Relaxed point defects in ZnGa2SiAs4 (I-42m)

Each is one defect in a periodic cell, named by the atoms that it adds and removes. Nearby atoms may have rearranged, and its site needn't be the most stable one. Unless it was free, the lattice is the bulk crystal's, which may come from another functional.

Zn in place of one Si atom (As24Ga12Si5Zn7, charge -2), relaxed in r2SCAN:
48
Lattice="2.8184 -8.4552 -5.5638 2.8184 8.4552 -5.5638 8.4552 -2.8184 5.5638" pbc="T T T"
Ga 5.567 -2.811 -8.345
As 4.243 -1.386 -6.953
As 7.033 1.393 -6.95
As 6.991 -4.229 -6.918
As 9.876 -1.378 -6.926
As 4.275 4.249 -6.922
Si 5.632 -5.613 -5.568
Zn 5.64 -0.003 -5.554
Si 11.262 -0.018 -5.561
Zn 8.422 -2.81 -5.52
Zn 14.07 -2.824 -5.528
Zn 2.85 2.797 -5.52
As 7.022 -7.01 -4.247
As 9.895 -4.275 -4.249
As 4.27 -4.225 -4.229
As 7.041 -1.39 -4.169
As 12.629 -1.367 -4.182
As 4.247 1.388 -4.173
As 9.891 1.354 -4.206
As 6.993 4.246 -4.206
As 4.267 6.997 -4.196
Ga 5.627 -8.4 -2.781
Ga 2.884 -5.635 -2.785
Ga 8.453 -5.634 -2.8
Ga 11.275 -2.881 -2.776
Ga 5.702 -2.818 -2.781
Ga 8.472 -0.072 -2.773
Ga 2.828 0.058 -2.773
Ga 5.57 2.812 -2.774
Ga 11.283 2.802 -2.783
Ga 8.435 5.627 -2.781
As 9.806 -7.094 -1.36
As 4.196 -1.454 -1.371
As 7.094 1.441 -1.396
As 9.828 4.182 -1.355
As 7.105 -4.209 -1.326
As 9.875 -1.461 -1.332
As 1.414 1.446 -1.326
Zn 11.273 -5.615 -0.064
Zn 5.623 -5.656 -0.032
Si 2.822 -2.813 0
Si 8.489 -2.828 0.008
Zn 5.655 -0.004 -0.034
Si 8.443 2.796 -0.01
As 9.818 1.425 1.323
As 9.848 -4.192 1.376
As 7.086 -1.464 1.35
Ga 8.451 -0.001 2.783

Zn in place of one Si atom (As24Ga12Si5Zn7, charge -1, atomic moments summing to 0.6 μB), relaxed in r2SCAN:
48
Lattice="2.8184 -8.4552 -5.5638 2.8184 8.4552 -5.5638 8.4552 -2.8184 5.5638" pbc="T T T"
Ga 5.573 -2.813 -8.356
As 4.228 -1.399 -6.953
As 7.047 1.401 -6.95
As 6.982 -4.225 -6.913
As 9.876 -1.371 -6.93
As 4.278 4.246 -6.915
Si 5.631 -5.618 -5.569
Zn 5.642 0 -5.613
Si 11.264 -0.015 -5.567
Si 5.639 5.636 -5.552
Zn 8.413 -2.785 -5.549
Zn 14.072 -2.824 -5.53
Zn 2.862 2.787 -5.54
As 7.024 -7.009 -4.247
As 9.884 -4.267 -4.25
As 4.267 -4.228 -4.227
As 12.634 -1.364 -4.183
As 9.896 1.354 -4.201
As 7.001 4.242 -4.199
As 4.261 7 -4.195
As 7.022 -1.379 -4.138
As 4.261 1.371 -4.146
Ga 5.63 -8.402 -2.798
Ga 2.88 -5.633 -2.791
Ga 8.454 -5.636 -2.805
Ga 11.274 -2.873 -2.796
Ga 5.679 -2.823 -2.769
Ga 8.476 -0.053 -2.767
Ga 2.821 0.041 -2.763
Ga 5.585 2.822 -2.767
Ga 11.282 2.802 -2.785
Ga 8.44 5.626 -2.784
As 9.81 -7.093 -1.36
As 4.192 -1.455 -1.351
As 7.089 1.441 -1.381
As 9.833 4.186 -1.355
As 7.107 -4.214 -1.328
As 9.879 -1.47 -1.329
As 1.411 1.447 -1.325
Zn 11.266 -5.622 -0.06
Zn 5.63 -5.652 -0.028
Si 8.483 -2.83 0.008
Zn 5.656 -0.007 -0.026
Si 8.449 2.802 -0.021
As 9.821 1.42 1.329
As 9.848 -4.198 1.378
As 7.085 -1.463 1.354
Ga 8.45 -0.005 2.78

Ga in place of one As atom (As23Ga13Si6Zn6, charge -1, atomic moments summing to 0.5 μB), relaxed in r2SCAN:
48
Lattice="2.8184 -8.4552 -5.5638 2.8184 8.4552 -5.5638 8.4552 -2.8184 5.5638" pbc="T T T"
Zn 5.626 0.006 -11.089
Ga 5.64 -2.784 -8.344
As 9.921 -1.396 -6.952
As 7.005 -4.262 -6.93
As 4.255 -1.367 -6.91
Ga 6.969 1.336 -6.934
As 4.252 4.29 -6.948
Si 5.643 -5.633 -5.558
Zn 8.452 -2.81 -5.578
Si 11.28 -0.033 -5.585
Zn 2.847 2.827 -5.57
Si 5.607 5.642 -5.564
Si 5.644 0.006 -5.522
As 7.036 -7.018 -4.242
As 4.258 -4.251 -4.239
As 9.917 -4.258 -4.223
As 6.989 -1.411 -4.184
As 12.661 -1.329 -4.183
As 4.225 1.339 -4.183
As 9.888 1.334 -4.24
As 6.985 4.234 -4.234
As 4.299 7.038 -4.182
Ga 8.464 -5.641 -2.813
Ga 5.628 -2.848 -2.779
Ga 11.301 -2.808 -2.788
Ga 2.79 -0.004 -2.756
Ga 8.449 -0.026 -2.796
Ga 5.609 2.797 -2.787
Ga 11.243 2.808 -2.794
Ga 8.453 5.616 -2.801
Ga 5.663 -8.384 -2.711
Ga 2.883 -5.619 -2.721
As 9.822 -7.091 -1.376
As 7.105 -4.198 -1.366
As 4.183 -1.462 -1.359
As 9.848 -1.437 -1.362
As 7.091 1.441 -1.379
As 9.832 4.196 -1.358
As 1.427 1.448 -1.34
Zn 5.67 -5.62 -0.021
Zn 11.262 -5.641 -0.027
Si 8.477 -2.816 -0.013
Zn 5.646 -0.007 -0.03
Si 8.46 2.816 -0.011
As 7.09 -1.459 1.335
As 9.84 1.454 1.348
As 9.818 -4.203 1.354
Ga 8.462 -0.001 2.773

Ga in place of one Zn atom (As24Ga13Si6Zn5, charge -1), relaxed in r2SCAN:
48
Lattice="2.8184 -8.4552 -5.5638 2.8184 8.4552 -5.5638 8.4552 -2.8184 5.5638" pbc="T T T"
Ga 8.426 -0.023 -8.371
Ga 5.615 2.797 -8.372
Ga 5.629 -2.848 -8.346
As 7.017 1.377 -6.961
As 7.019 -4.26 -6.932
As 4.276 -1.366 -6.932
As 9.878 -1.368 -6.936
As 4.257 4.235 -6.937
Si 5.655 -5.626 -5.556
Zn 8.45 -2.809 -5.565
Si 5.671 0.016 -5.562
Si 11.17 0.032 -5.521
Zn 2.824 2.806 -5.534
Si 5.669 5.529 -5.534
Ga 2.911 -8.365 -5.41
As 7.007 -7.034 -4.219
As 4.256 -4.271 -4.224
As 9.883 -4.262 -4.225
As 7.018 -1.375 -4.217
As 12.542 -1.337 -4.233
As 4.26 1.35 -4.203
As 9.837 1.445 -4.212
As 7.077 4.199 -4.209
As 4.309 6.904 -4.244
Ga 8.449 -5.647 -2.788
Ga 5.637 -2.818 -2.787
Ga 11.242 -2.832 -2.776
Ga 2.814 -0.043 -2.783
Ga 8.455 0.014 -2.783
Ga 5.644 2.811 -2.785
Ga 11.271 2.836 -2.765
Ga 8.463 5.628 -2.765
As 7.1 -4.174 -1.381
As 9.844 -1.434 -1.366
As 1.473 1.468 -1.412
As 9.788 -7.1 -1.344
As 4.18 -1.486 -1.344
As 7.097 1.465 -1.347
As 9.886 4.252 -1.314
Zn 5.656 -5.615 -0.041
Zn 11.271 -5.646 -0.024
Si 8.473 -2.803 0.004
Zn 5.634 -0.002 -0.017
Si 8.481 2.852 0.026
As 9.829 -4.209 1.335
As 7.055 -1.457 1.338
As 9.816 1.422 1.363
Ga 8.405 -0.012 2.781

Si in place of one Zn atom (As24Ga12Si7Zn5, charge +2), relaxed in r2SCAN:
48
Lattice="2.8184 -8.4552 -5.5638 2.8184 8.4552 -5.5638 8.4552 -2.8184 5.5638" pbc="T T T"
Ga 5.577 -2.829 -8.315
As 6.977 -4.289 -6.932
As 4.253 -1.379 -6.895
As 9.865 -1.387 -6.94
As 7.004 1.379 -6.875
As 4.263 4.239 -6.926
Zn 8.425 -2.838 -5.571
Zn 2.822 2.799 -5.56
Si 5.624 -5.637 -5.512
Si 5.626 -0.008 -5.534
As 7.021 -7.012 -4.212
As 4.259 -4.252 -4.202
As 9.888 -4.266 -4.213
As 7.016 -1.377 -4.209
As 12.671 -1.41 -4.217
As 4.252 1.373 -4.19
As 9.927 1.351 -4.206
As 6.987 4.284 -4.193
As 4.23 7.03 -4.22
Ga 5.631 -8.391 -2.761
Ga 2.876 -5.633 -2.762
Ga 8.438 -5.625 -2.777
Ga 11.257 -2.874 -2.758
Ga 5.654 -2.816 -2.782
Ga 2.825 -0.057 -2.8
Ga 8.466 -0.009 -2.793
Ga 5.631 2.817 -2.775
As 9.82 -7.08 -1.373
As 7.076 -4.19 -1.354
As 4.218 -1.434 -1.364
As 9.847 -1.439 -1.371
As 1.413 1.412 -1.353
As 7.123 1.475 -1.38
As 9.859 4.209 -1.354
Si 8.448 -8.461 -0.053
Si 2.834 -2.813 -0.051
Zn 11.263 -5.659 -0.006
Zn 5.647 -5.623 0.018
Si 8.472 -2.824 -0.022
Zn 5.661 0.028 -0.022
Si 11.269 5.631 -0.005
Si 8.457 2.811 0.054
As 9.833 -4.199 1.33
As 7.089 -1.449 1.313
As 9.835 1.418 1.368
Ga 8.515 -5.655 2.757
Ga 5.628 -2.763 2.751
Ga 8.394 -0.005 2.765

Si in place of one Zn atom (As24Ga12Si7Zn5, charge +1, atomic moments summing to 0.4 μB), relaxed in r2SCAN:
48
Lattice="2.8184 -8.4552 -5.5638 2.8184 8.4552 -5.5638 8.4552 -2.8184 5.5638" pbc="T T T"
Si 5.649 0.01 -11.001
Ga 5.618 -2.825 -8.343
As 6.983 -4.292 -6.935
As 4.263 -1.371 -6.929
As 9.856 -1.362 -6.94
As 6.996 1.372 -6.934
As 4.282 4.231 -6.924
Zn 8.431 -2.831 -5.579
Si 5.633 0.001 -5.558
Si 11.183 0.067 -5.577
Si 5.617 -5.645 -5.531
Zn 2.83 2.804 -5.549
As 12.58 -1.335 -4.279
As 4.303 6.934 -4.282
As 7.006 -7.015 -4.215
As 4.256 -4.256 -4.214
As 9.895 -4.257 -4.217
As 7.018 -1.366 -4.218
As 4.259 1.36 -4.181
As 9.86 1.435 -4.191
As 7.07 4.219 -4.179
Ga 5.605 -8.445 -2.81
Ga 2.824 -5.649 -2.809
Ga 8.447 -5.628 -2.795
Ga 5.654 -2.813 -2.794
Ga 11.267 -2.833 -2.784
Ga 2.817 -0.061 -2.777
Ga 8.457 0.011 -2.785
Ga 5.648 2.809 -2.771
As 9.798 -7.074 -1.363
As 7.083 -4.19 -1.374
As 4.22 -1.461 -1.356
As 9.847 -1.431 -1.369
As 1.391 1.392 -1.336
As 7.117 1.471 -1.348
As 9.896 4.245 -1.302
Zn 5.639 -5.631 -0.024
Zn 11.268 -5.646 -0.024
Si 2.905 -2.899 -0.012
Si 8.469 -2.821 -0.023
Zn 5.649 0.016 -0.012
Si 8.475 2.824 0.056
As 9.83 -4.2 1.334
As 7.084 -1.459 1.326
As 9.83 1.416 1.383
Ga 8.504 -5.635 2.794
Ga 5.644 -2.775 2.793
Ga 8.389 -0.012 2.787

Ga in place of one Zn atom (As48Ga25Si12Zn11, charge +1), relaxed in r2SCAN:
96
Lattice="-8.4552 -8.4552 -5.5638 8.4552 -8.4552 -5.5638 5.6368 -5.6368 11.1276" pbc="T T T"
Ga 0.025 -14.078 -8.328
As 1.377 -15.532 -6.907
As -1.377 -12.651 -6.919
As 4.279 -12.628 -6.923
Si -0.002 -16.906 -5.556
Zn 2.835 -14.08 -5.558
Si 0.001 -11.278 -5.566
Si 5.635 -11.274 -5.538
As 4.267 -15.538 -4.205
As 1.37 -12.653 -4.21
As 7.009 -12.659 -4.207
As -1.372 -9.907 -4.209
As 4.252 -9.898 -4.206
As -4.252 -7.012 -4.205
As 1.365 -7.014 -4.21
As 7.003 -7.006 -4.189
Ga 2.809 -16.903 -2.789
Ga -0.003 -14.095 -2.783
Ga 5.629 -14.094 -2.772
Ga -2.82 -11.274 -2.789
Ga 2.805 -11.28 -2.783
Ga 8.427 -11.289 -2.771
Ga -0.003 -8.46 -2.783
Ga 5.621 -8.483 -2.764
Ga -5.623 -8.427 -2.765
Ga 2.818 -5.654 -2.794
Ga -2.81 -5.634 -2.775
As 4.191 -18.346 -1.359
As 1.446 -15.463 -1.356
As 7.088 -15.462 -1.356
As -1.451 -12.721 -1.363
As 4.184 -12.715 -1.355
As -4.193 -9.832 -1.361
As 1.447 -9.827 -1.358
As -1.447 -7.09 -1.355
As 4.191 -7.081 -1.355
As 1.448 -4.202 -1.364
As 7.085 -9.828 -1.345
Zn 0.016 -16.924 -0.01
Zn 5.639 -16.9 -0.002
Si 2.814 -14.091 -0.002
Si 8.453 -14.085 -0.001
Zn -0.003 -11.275 -0.013
Zn 5.629 -11.276 0.004
Zn 11.265 -11.267 -0.008
Si -2.823 -8.459 0
Si 2.819 -8.462 -0.002
Zn 0.003 -5.646 -0.005
Zn 5.627 -5.631 0.004
Si 2.82 -2.822 -0.032
Ga 0 -0.002 -0.001
As 7.082 -18.346 1.361
As 4.19 -15.461 1.353
As 9.832 -15.465 1.352
As 1.439 -12.715 1.355
As 7.08 -12.719 1.358
As -1.444 -9.836 1.353
As 4.188 -9.831 1.359
As 9.824 -9.829 1.358
As 1.446 -7.087 1.353
As 7.075 -7.079 1.358
As 4.171 -4.18 1.358
As 1.453 -1.453 1.374
Ga 2.83 -16.914 2.772
Ga 8.457 -16.895 2.787
Ga 0.014 -14.121 2.758
Ga 5.632 -14.09 2.78
Ga 11.26 -14.061 2.76
Ga -2.846 -11.26 2.764
Ga 2.817 -11.276 2.781
Ga 8.444 -11.268 2.78
Ga -0.007 -8.454 2.776
Ga 5.633 -8.458 2.778
Ga 2.812 -5.643 2.778
As 1.383 -15.538 4.201
As 7.001 -15.537 4.206
As -1.366 -12.643 4.188
As 4.264 -12.642 4.207
As 9.892 -12.648 4.205
As 1.351 -9.917 4.201
As 7.006 -9.899 4.209
As 4.26 -7.014 4.202
As 1.374 -4.262 4.202
Si 11.272 -11.273 5.534
Zn 2.809 -8.461 5.549
Si 5.636 -5.642 5.549
Zn 2.833 -14.094 5.561
Zn 8.443 -14.092 5.559
Si 0.001 -11.273 5.591
Si 5.636 -11.272 5.561
As 4.257 -9.897 6.918
As 9.916 -9.919 6.923
As 7.014 -7.018 6.904
As 4.265 -4.264 6.905
Ga 5.663 -8.469 8.324
As 4.185 -7.087 9.75

Si in place of one Ga atom (As48Ga23Si13Zn12, charge +1), relaxed in r2SCAN:
96
Lattice="-8.4552 -8.4552 -5.5638 8.4552 -8.4552 -5.5638 5.6368 -5.6368 11.1276" pbc="T T T"
As -1.41 -15.442 -9.736
Si -0.001 -14.096 -8.348
As 1.347 -15.507 -6.958
As -1.343 -12.685 -6.955
As 4.275 -12.645 -6.922
Zn 2.823 -14.07 -5.571
Si 0.032 -11.288 -5.564
Si 5.641 -11.274 -5.555
Zn -8.427 -8.463 -5.563
As 1.375 -18.266 -4.226
As 4.251 -15.539 -4.222
As 7.005 -12.662 -4.207
As 1.388 -12.649 -4.193
As -1.376 -9.928 -4.225
As 4.276 -9.886 -4.207
As -4.254 -7.013 -4.21
As 1.365 -7.015 -4.212
Ga 2.809 -16.898 -2.788
Ga -0.004 -14.084 -2.769
Ga 5.622 -14.1 -2.78
Ga -2.832 -11.278 -2.788
Ga 2.831 -11.26 -2.77
Ga 8.449 -11.294 -2.782
Ga -5.629 -8.463 -2.816
Ga -0.002 -8.47 -2.793
Ga -2.808 -5.637 -2.784
Ga 2.799 -5.643 -2.785
Ga 5.636 -8.461 -2.747
As 4.192 -18.351 -1.37
As 1.444 -15.462 -1.35
As -1.459 -12.714 -1.354
As -4.206 -9.823 -1.358
As 1.439 -9.832 -1.355
As -1.449 -7.097 -1.365
As 4.173 -7.087 -1.358
As 1.442 -4.193 -1.355
As 7.073 -15.478 -1.347
As 4.193 -12.721 -1.349
As 7.082 -9.841 -1.348
Si 2.826 -19.699 0.001
Zn 5.604 -16.906 0.002
Si 2.81 -14.084 0.002
Si 8.449 -14.099 -0.004
Zn -0.009 -11.274 -0.002
Zn 5.627 -11.277 0.019
Si -2.825 -8.459 -0.006
Si 2.805 -8.462 0.003
Si 8.424 -8.447 -0.001
Zn 5.633 -5.671 -0.009
Zn -0.003 -5.647 -0.009
Si 2.823 -2.833 -0.006
As 4.201 -4.203 1.342
As 7.044 -18.386 1.392
As 4.189 -15.453 1.363
As 9.811 -15.483 1.355
As 1.438 -12.714 1.361
As 7.094 -12.717 1.362
As -1.457 -9.833 1.354
As 4.175 -9.83 1.366
As 1.436 -7.089 1.358
As 7.076 -7.079 1.37
As 1.445 -1.466 1.358
Ga 2.811 -16.914 2.753
Ga 8.452 -16.904 2.813
Ga 0.009 -14.112 2.768
Ga 5.634 -14.076 2.785
Ga 11.263 -14.102 2.782
Ga -2.826 -11.285 2.772
Ga 2.802 -11.273 2.796
Ga 8.46 -11.257 2.784
Ga -0.014 -8.46 2.78
Ga 5.622 -8.461 2.786
Ga 2.823 -5.649 2.773
As 1.385 -15.553 4.211
As 7.007 -15.526 4.214
As -1.372 -12.663 4.194
As 4.262 -12.639 4.214
As 9.918 -12.638 4.218
As 1.345 -9.899 4.228
As 7.005 -9.899 4.207
As 4.26 -7.012 4.212
As 1.373 -4.277 4.202
Zn 2.829 -14.1 5.556
Zn 8.464 -14.08 5.568
Si -0.012 -11.309 5.563
Si 5.635 -11.268 5.566
Zn 2.815 -8.458 5.563
Zn 8.443 -8.45 5.557
Si 5.631 -5.64 5.564
Zn 2.809 -2.824 5.555
As 4.263 -9.894 6.924
As 9.886 -9.905 6.919
As 7.002 -7.015 6.922
As 4.249 -4.273 6.918
Ga 5.634 -8.448 8.355
As 4.186 -7.073 9.787

Zn in place of one Ga atom (As48Ga23Si12Zn13, charge -1), relaxed in r2SCAN:
96
Lattice="-8.4552 -8.4552 -5.5638 8.4552 -8.4552 -5.5638 5.6368 -5.6368 11.1276" pbc="T T T"
As -1.437 -15.444 -9.762
Zn 0.005 -14.087 -8.347
As 1.354 -15.537 -6.931
As -1.35 -12.647 -6.926
As 4.255 -12.646 -6.919
Si 0.03 -16.91 -5.574
Zn -2.795 -14.068 -5.577
Zn 2.805 -14.124 -5.581
Si -5.638 -11.265 -5.559
Si -0.024 -11.275 -5.572
Si 5.631 -11.276 -5.571
Zn 2.818 -8.464 -5.571
Zn -2.823 -8.45 -5.558
Zn 8.429 -8.44 -5.552
As -1.362 -15.542 -4.217
As 4.268 -15.538 -4.2
As 1.367 -12.65 -4.221
As -4.263 -12.646 -4.206
As 7.01 -12.639 -4.207
As -7.008 -9.89 -4.207
As -1.367 -9.888 -4.197
As 4.263 -9.909 -4.203
As -4.272 -7.008 -4.207
As 1.378 -7.01 -4.203
Ga 2.821 -16.921 -2.78
Ga 0.004 -14.094 -2.791
Ga 5.641 -14.088 -2.782
Ga -2.814 -11.27 -2.783
Ga 2.808 -11.283 -2.795
Ga 8.455 -11.26 -2.784
Ga -5.649 -8.441 -2.757
Ga -0.001 -8.447 -2.773
Ga 5.656 -8.442 -2.814
Ga -2.832 -5.637 -2.783
Ga 2.832 -5.634 -2.783
As 1.451 -15.463 -1.358
As 7.088 -15.455 -1.356
As -1.439 -12.721 -1.357
As 4.187 -12.717 -1.359
As -4.179 -9.826 -1.357
As 1.455 -9.824 -1.356
As 7.086 -9.818 -1.359
As -1.447 -7.073 -1.35
As 4.206 -7.082 -1.359
As 1.453 -4.188 -1.357
As 4.188 -18.357 -1.344
Zn 0.016 -16.915 0.004
Zn 5.667 -16.923 0.01
Si -2.813 -14.09 0
Si 2.826 -14.099 0.001
Si 8.46 -14.089 0.002
Zn -5.627 -11.268 0.003
Zn 0.009 -11.271 -0.001
Zn 5.647 -11.271 -0.013
Si -2.814 -8.454 0.003
Si 2.83 -8.449 -0.005
Zn 0.005 -5.629 0.002
As 1.461 -18.355 1.36
As 7.082 -18.37 1.363
As -1.44 -15.465 1.356
As 4.191 -15.479 1.355
As 9.834 -15.46 1.359
As -4.182 -12.716 1.361
As 1.451 -12.722 1.357
As 7.077 -12.722 1.356
As -1.441 -9.828 1.36
As 4.2 -9.829 1.351
As 9.825 -9.84 1.367
As 1.453 -7.08 1.358
Ga 2.832 -16.919 2.816
Ga 8.443 -16.924 2.756
Ga -0.008 -14.08 2.79
Ga 5.636 -14.106 2.777
Ga 11.273 -14.088 2.781
Ga -2.817 -11.266 2.795
Ga 2.828 -11.271 2.778
Ga 8.452 -11.281 2.784
Ga 0.004 -8.451 2.783
Ga 5.647 -8.45 2.773
Ga 2.819 -5.626 2.786
As 1.365 -15.529 4.207
As 7.009 -15.546 4.206
As -1.37 -12.636 4.22
As 4.271 -12.649 4.205
As 9.895 -12.647 4.205
As 1.385 -9.901 4.197
As 7.009 -9.9 4.21
As 4.272 -7.006 4.205
As 1.372 -4.256 4.21
Si 5.639 -11.277 5.564
Si 11.279 -11.3 5.571
Si -0.001 -11.245 5.571
Zn 2.823 -8.452 5.561
As 4.266 -9.905 6.922
Ga 5.636 -8.454 8.347
As 4.19 -7.084 9.768

Ga in place of one Si atom (As48Ga25Si11Zn12, charge -1), relaxed in r2SCAN:
96
Lattice="-8.4552 -8.4552 -5.5638 8.4552 -8.4552 -5.5638 5.6368 -5.6368 11.1276" pbc="T T T"
As -1.437 -15.465 -9.756
Ga 0.045 -14.093 -8.355
As 1.411 -15.503 -6.951
As -1.359 -12.658 -6.926
As 4.279 -12.635 -6.923
Ga 0.002 -16.908 -5.565
Zn 2.828 -14.09 -5.586
Si -5.641 -11.26 -5.556
Si 0.004 -11.287 -5.565
Si 5.647 -11.269 -5.575
Zn 2.808 -8.462 -5.566
Zn -8.443 -8.444 -5.554
Zn 2.825 -19.724 -5.545
Zn -2.81 -14.091 -5.546
As 1.409 -18.316 -4.176
As -1.404 -15.504 -4.172
As 4.257 -15.541 -4.201
As 1.372 -12.661 -4.204
As 7.014 -12.659 -4.231
As -4.266 -12.636 -4.211
As -7.009 -9.895 -4.197
As -1.367 -9.909 -4.21
As 4.253 -9.91 -4.225
As -4.242 -7.009 -4.231
As 1.373 -7.008 -4.205
Ga 2.82 -16.945 -2.778
Ga -0.031 -14.091 -2.775
Ga 5.634 -14.086 -2.793
Ga -2.823 -11.269 -2.774
Ga 2.817 -11.285 -2.789
Ga 8.425 -11.272 -2.789
Ga 0.002 -8.461 -2.784
Ga 5.642 -8.49 -2.791
Ga -5.635 -8.418 -2.788
Ga -2.819 -5.637 -2.786
Ga 2.831 -5.64 -2.78
As 1.446 -15.468 -1.366
As 7.09 -15.445 -1.357
As 4.183 -12.73 -1.353
As 7.054 -9.86 -1.39
As -4.195 -9.816 -1.36
As 1.456 -9.827 -1.355
As -1.445 -7.089 -1.362
As 4.206 -7.087 -1.362
As 1.458 -4.185 -1.359
As 4.209 -18.353 -1.331
As -1.444 -12.701 -1.333
Si 2.835 -19.737 0.012
Zn 0.011 -16.916 -0.011
Zn 5.655 -16.895 0.001
Si -2.809 -14.091 0.012
Si 2.811 -14.104 -0.01
Si 8.461 -14.074 0
Zn 0.007 -11.259 0.013
Zn 5.639 -11.273 -0.027
Si -2.824 -8.452 0
Si 2.833 -8.453 -0.002
Zn 0.007 -5.642 -0.016
As 7.1 -18.34 1.339
As 1.453 -18.357 1.356
As -1.43 -15.471 1.358
As 4.193 -15.462 1.356
As 9.825 -15.453 1.366
As -4.177 -12.72 1.363
As 1.457 -12.718 1.357
As 7.093 -12.703 1.361
As -1.443 -9.814 1.365
As 4.209 -9.82 1.358
As 1.456 -7.077 1.352
Ga 2.831 -16.917 2.785
Ga 8.458 -16.907 2.785
Ga 0.008 -14.088 2.782
Ga 5.648 -14.085 2.767
Ga 11.277 -14.082 2.788
Ga -2.816 -11.264 2.789
Ga 2.835 -11.264 2.775
Ga 8.496 -11.27 2.79
Ga 0.004 -8.438 2.783
Ga 5.639 -8.418 2.791
Ga 2.821 -5.624 2.789
As 1.379 -15.541 4.206
As 7 -15.541 4.205
As 9.908 -12.657 4.235
As -1.362 -12.639 4.207
As 4.279 -12.643 4.201
As 1.383 -9.89 4.2
As 7.012 -9.901 4.2
As 4.255 -6.999 4.232
As 1.374 -4.248 4.205
Zn 2.838 -14.094 5.552
Si 0.016 -11.266 5.554
Si 5.646 -11.267 5.558
Zn 2.813 -8.446 5.578
As 4.269 -9.9 6.922
Ga 5.642 -8.45 8.347
As 4.204 -7.07 9.773
